Relaxed structures from a DFT study of NiCp(NO) adsorbed on Ni(111)

They can include metastable forms and reference structures, such as a clean host or a free molecule. Learned potentials proposed many of the starting structures, and made any amorphous part.

A slab (C5H5NNi65O, net moment 38.6 μB), relaxed in rev-vdW-DF2 with the first 32 atoms held:
77
Lattice="9.8909 0 0 -4.9455 8.5658 0 0 0 22.5" pbc="T T F"
Ni 0 0 6
Ni 2.473 0 6
Ni 4.946 0 6
Ni 7.418 0 6
Ni -1.236 2.141 6
Ni 1.236 2.141 6
Ni 3.709 2.141 6
Ni 6.182 2.141 6
Ni -2.473 4.283 6
Ni 0 4.283 6
Ni 2.473 4.283 6
Ni 4.946 4.283 6
Ni -3.709 6.424 6
Ni -1.236 6.424 6
Ni 1.236 6.424 6
Ni 3.709 6.424 6
Ni 0 1.428 8.019
Ni 2.473 1.428 8.019
Ni 4.946 1.428 8.019
Ni 7.418 1.428 8.019
Ni -1.236 3.569 8.019
Ni 1.236 3.569 8.019
Ni 3.709 3.569 8.019
Ni 6.182 3.569 8.019
Ni -2.473 5.71 8.019
Ni 0 5.71 8.019
Ni 2.473 5.71 8.019
Ni 4.946 5.71 8.019
Ni -3.709 7.852 8.019
Ni -1.236 7.852 8.019
Ni 1.236 7.852 8.019
Ni 3.709 7.852 8.019
Ni 1.244 0.705 10.034
Ni 3.702 0.7 10.042
Ni 6.182 0.707 10.023
Ni 8.653 0.709 10.02
Ni 7.417 2.849 10.022
Ni 0.005 2.851 10.028
Ni 2.482 2.853 10.027
Ni -1.233 4.994 10.025
Ni 1.247 4.997 10.028
Ni 6.183 4.995 10.041
Ni -2.47 7.13 10.036
Ni 0.01 7.133 10.027
Ni 4.952 7.138 10.02
Ni 4.948 2.87 10.06
Ni 3.725 5.003 10.055
Ni 2.494 7.127 10.052
Ni 7.408 0.009 12.026
Ni -0.022 0.074 12.017
Ni -1.238 2.148 12.021
Ni 3.702 2.109 12.021
Ni 6.193 2.11 12.026
Ni 1.242 2.153 12.022
Ni -2.43 4.25 12.008
Ni 0.011 4.284 12.03
Ni 2.454 4.273 12.015
Ni -1.213 6.413 12.021
Ni 1.25 6.42 12.03
Ni 0.006 8.551 12.026
Ni 4.945 4.183 12.136
Ni -3.671 6.406 12.06
Ni 3.732 6.47 12.134
Ni -2.473 8.557 12.082
N 5.013 6.114 13.433
O 4.957 4.944 13.988
Ni -4.196 7.667 14.081
H 1.055 1.937 14.647
H 3.291 0.413 14.733
C 2.314 0.131 15.122
C 1.128 0.94 15.079
C 0.078 0.228 15.731
C -2.955 7.481 15.795
H 8.944 0.57 15.85
H -2.281 6.645 15.965
C -4.335 7.539 16.164
H 4.998 6.747 16.659

A slab (C5H5NNi65O, net moment 37.8 μB), relaxed in rev-vdW-DF2 with the first 32 atoms held:
77
Lattice="9.8909 0 0 -4.9455 8.5658 0 0 0 22.5" pbc="T T F"
Ni 0 0 6
Ni 2.473 0 6
Ni 4.946 0 6
Ni 7.418 0 6
Ni -1.236 2.141 6
Ni 1.236 2.141 6
Ni 3.709 2.141 6
Ni 6.182 2.141 6
Ni -2.473 4.283 6
Ni 0 4.283 6
Ni 2.473 4.283 6
Ni 4.946 4.283 6
Ni -3.709 6.424 6
Ni -1.236 6.424 6
Ni 1.236 6.424 6
Ni 3.709 6.424 6
Ni 0 1.428 8.019
Ni 2.473 1.428 8.019
Ni 4.946 1.428 8.019
Ni 7.418 1.428 8.019
Ni -1.236 3.569 8.019
Ni 1.236 3.569 8.019
Ni 3.709 3.569 8.019
Ni 6.182 3.569 8.019
Ni -2.473 5.71 8.019
Ni 0 5.71 8.019
Ni 2.473 5.71 8.019
Ni 4.946 5.71 8.019
Ni -3.709 7.852 8.019
Ni -1.236 7.852 8.019
Ni 1.236 7.852 8.019
Ni 3.709 7.852 8.019
Ni 1.244 0.728 10.045
Ni 3.722 0.7 10.032
Ni 8.65 0.702 10.028
Ni 0.014 2.849 10.033
Ni 4.965 2.844 10.045
Ni 7.411 2.845 10.038
Ni 2.467 2.859 9.995
Ni -1.224 4.991 10.022
Ni 1.258 4.994 10.042
Ni 3.714 4.988 10.032
Ni 6.187 4.989 10.015
Ni -2.468 7.132 10.016
Ni 2.48 7.148 10.039
Ni 4.953 7.132 10.019
Ni 0.009 7.156 10.048
Ni 6.176 0.72 10.083
Ni 3.632 2.125 11.958
Ni -1.217 2.152 11.977
Ni -2.455 4.295 12.017
Ni -0.009 4.298 12.013
Ni 4.999 4.3 12.027
Ni -3.7 6.408 12.022
Ni -1.233 6.414 12.017
Ni 1.244 6.4 12.001
Ni 3.73 6.42 12.015
Ni -2.481 8.507 12.002
Ni 4.951 8.528 12.011
Ni 1.164 2.095 12.127
Ni 2.507 4.296 12.139
Ni 2.494 8.552 12.096
Ni 4.91 0.012 12.203
Ni 6.245 2.141 12.205
N 2.885 3.055 13.463
C 6.57 0.666 13.862
O 1.846 2.424 13.935
Ni 4.625 2.844 13.947
H 2.539 8.559 13.926
C 5.269 0.111 14.254
H 0.168 7.602 14.4
C 6.67 1.981 14.517
H 7.594 2.556 14.574
C 4.657 1.063 15.167
C 5.588 2.106 15.462
H 3.734 0.872 15.712
H 5.548 2.807 16.296

A slab (C5H5NNi65O, net moment 38.3 μB), relaxed in rev-vdW-DF2 with the first 32 atoms held:
77
Lattice="9.8909 0 0 -4.9455 8.5658 0 0 0 22.5" pbc="T T F"
Ni 0 0 6
Ni 2.473 0 6
Ni 4.946 0 6
Ni 7.418 0 6
Ni -1.236 2.141 6
Ni 1.236 2.141 6
Ni 3.709 2.141 6
Ni 6.182 2.141 6
Ni -2.473 4.283 6
Ni 0 4.283 6
Ni 2.473 4.283 6
Ni 4.946 4.283 6
Ni -3.709 6.424 6
Ni -1.236 6.424 6
Ni 1.236 6.424 6
Ni 3.709 6.424 6
Ni 0 1.428 8.019
Ni 2.473 1.428 8.019
Ni 4.946 1.428 8.019
Ni 7.418 1.428 8.019
Ni -1.236 3.569 8.019
Ni 1.236 3.569 8.019
Ni 3.709 3.569 8.019
Ni 6.182 3.569 8.019
Ni -2.473 5.71 8.019
Ni 0 5.71 8.019
Ni 2.473 5.71 8.019
Ni 4.946 5.71 8.019
Ni -3.709 7.852 8.019
Ni -1.236 7.852 8.019
Ni 1.236 7.852 8.019
Ni 3.709 7.852 8.019
Ni 1.24 0.709 10.026
Ni 3.713 0.717 10.027
Ni 6.18 0.711 10.023
Ni 8.652 0.709 10.022
Ni 0.004 2.853 10.027
Ni 2.482 2.857 10.028
Ni 7.419 2.852 10.021
Ni -1.235 5 10.036
Ni 1.244 4.998 10.025
Ni 6.19 4.995 10.021
Ni -2.473 7.135 10.036
Ni -0.012 7.132 10.041
Ni 4.947 7.132 10.039
Ni 4.951 2.873 10.052
Ni 3.726 5 10.055
Ni 2.49 7.126 10.059
Ni -0.006 0.042 12.006
Ni 2.479 0.014 12.022
Ni 4.939 0.005 12.025
Ni 7.399 0.018 12.025
Ni -1.225 2.129 12.021
Ni 1.248 2.14 12.031
Ni 3.717 2.146 12.03
Ni 6.19 2.121 12.027
Ni -2.413 4.22 12.025
Ni 0.02 4.27 12.02
Ni 2.459 4.264 12.015
Ni 1.207 6.425 12.017
Ni 5.001 4.269 12.136
Ni -1.24 6.417 12.088
Ni -3.704 6.458 12.055
Ni 3.623 6.465 12.135
N 5.343 5.551 13.431
O 4.298 6.091 13.977
Ni -2.857 5.405 14.08
H -0.298 6.74 14.617
H -0.398 4.036 14.744
C -1.152 4.718 15.132
C -1.106 6.153 15.05
C -2.272 6.667 15.697
C -2.341 4.351 15.827
H -2.545 7.716 15.779
H 7.219 3.338 16.037
C -3.036 5.557 16.165
H 5.889 5.616 16.661

A slab (C5H5NNi65O, net moment 38.4 μB), relaxed in rev-vdW-DF2 with the first 32 atoms held:
77
Lattice="9.8909 0 0 -4.9455 8.5658 0 0 0 22.5" pbc="T T F"
Ni 0 0 6
Ni 2.473 0 6
Ni 4.946 0 6
Ni 7.418 0 6
Ni -1.236 2.141 6
Ni 1.236 2.141 6
Ni 3.709 2.141 6
Ni 6.182 2.141 6
Ni -2.473 4.283 6
Ni 0 4.283 6
Ni 2.473 4.283 6
Ni 4.946 4.283 6
Ni -3.709 6.424 6
Ni -1.236 6.424 6
Ni 1.236 6.424 6
Ni 3.709 6.424 6
Ni 0 1.428 8.019
Ni 2.473 1.428 8.019
Ni 4.946 1.428 8.019
Ni 7.418 1.428 8.019
Ni -1.236 3.569 8.019
Ni 1.236 3.569 8.019
Ni 3.709 3.569 8.019
Ni 6.182 3.569 8.019
Ni -2.473 5.71 8.019
Ni 0 5.71 8.019
Ni 2.473 5.71 8.019
Ni 4.946 5.71 8.019
Ni -3.709 7.852 8.019
Ni -1.236 7.852 8.019
Ni 1.236 7.852 8.019
Ni 3.709 7.852 8.019
Ni 1.252 0.7 10.041
Ni 3.711 0.705 10.034
Ni 6.192 0.707 10.019
Ni 8.663 0.706 10.024
Ni 7.429 2.849 10.022
Ni 2.474 2.853 10.026
Ni 4.95 2.85 10.027
Ni -1.227 4.996 10.041
Ni 3.709 4.996 10.028
Ni 6.189 4.994 10.026
Ni -2.466 7.131 10.035
Ni 0.001 7.137 10.021
Ni 4.945 7.132 10.027
Ni 0.008 2.87 10.059
Ni 1.231 5.002 10.055
Ni 2.459 7.125 10.052
Ni 7.439 0.008 12.025
Ni 4.978 0.074 12.017
Ni 1.256 2.108 12.02
Ni 6.195 2.148 12.02
Ni 8.656 2.109 12.026
Ni 3.716 2.153 12.02
Ni 2.505 4.272 12.016
Ni 4.948 4.284 12.03
Ni 7.389 4.251 12.007
Ni 3.707 6.418 12.029
Ni 6.171 6.415 12.02
Ni 4.949 8.551 12.026
Ni 0.015 4.182 12.134
Ni -1.264 6.408 12.062
Ni 1.225 6.468 12.14
Ni -2.461 8.556 12.081
N -0.056 6.106 13.433
O -0.005 4.936 13.986
Ni -0.714 7.666 14.085
H 3.93 1.937 14.639
H 1.696 0.412 14.74
C 2.674 0.132 15.127
C 3.859 0.942 15.076
C 4.913 0.234 15.728
H 5.938 0.577 15.84
C -1.944 7.487 15.806
H -2.616 6.651 15.983
C -0.562 7.547 16.169
H -0.002 6.759 16.666

A slab (C5H5NNi65O, net moment 38.3 μB), relaxed in rev-vdW-DF2 with the first 32 atoms held:
77
Lattice="9.8909 0 0 -4.9455 8.5658 0 0 0 22.5" pbc="T T F"
Ni 0 0 6
Ni 2.473 0 6
Ni 4.946 0 6
Ni 7.418 0 6
Ni -1.236 2.141 6
Ni 1.236 2.141 6
Ni 3.709 2.141 6
Ni 6.182 2.141 6
Ni -2.473 4.283 6
Ni 0 4.283 6
Ni 2.473 4.283 6
Ni 4.946 4.283 6
Ni -3.709 6.424 6
Ni -1.236 6.424 6
Ni 1.236 6.424 6
Ni 3.709 6.424 6
Ni 0 1.428 8.019
Ni 2.473 1.428 8.019
Ni 4.946 1.428 8.019
Ni 7.418 1.428 8.019
Ni -1.236 3.569 8.019
Ni 1.236 3.569 8.019
Ni 3.709 3.569 8.019
Ni 6.182 3.569 8.019
Ni -2.473 5.71 8.019
Ni 0 5.71 8.019
Ni 2.473 5.71 8.019
Ni 4.946 5.71 8.019
Ni -3.709 7.852 8.019
Ni -1.236 7.852 8.019
Ni 1.236 7.852 8.019
Ni 3.709 7.852 8.019
Ni 1.225 0.708 10.041
Ni 6.184 0.708 10.04
Ni 8.654 0.711 10.035
Ni 4.943 2.85 10.022
Ni 0.004 2.859 10.027
Ni 2.471 2.852 10.023
Ni 7.422 2.85 10.026
Ni -1.227 4.999 10.029
Ni 3.71 4.992 10.02
Ni 6.186 4.995 10.028
Ni -2.466 7.139 10.026
Ni 2.481 7.137 10.02
Ni 4.947 7.141 10.034
Ni 3.727 0.701 10.06
Ni 1.242 5.015 10.052
Ni 0.017 7.141 10.055
Ni 2.443 0.001 12.02
Ni 1.23 2.146 12.025
Ni -1.23 2.156 12.022
Ni 3.69 2.159 12.026
Ni 6.176 2.183 12.007
Ni -2.461 4.281 12.031
Ni 0.008 4.288 12.03
Ni 2.481 4.262 12.026
Ni 4.957 4.269 12.021
Ni -3.69 6.413 12.021
Ni -1.25 6.406 12.015
Ni 3.769 6.36 12.02
Ni 4.86 0.041 12.137
Ni 7.426 0.032 12.057
Ni 1.292 6.41 12.136
Ni 4.941 8.559 12.085
N 1.636 7.691 13.432
O 0.592 8.232 13.98
Ni 3.324 7.525 14.08
H 0.808 0.48 14.708
H 5.911 6.343 14.66
C 5.095 6.924 15.085
C 5.009 8.358 15.106
C 3.946 6.399 15.748
C 8.747 0.149 15.778
H 8.377 1.159 15.934
H 3.713 5.346 15.884
C 3.144 7.507 16.166
H 2.18 7.442 16.664
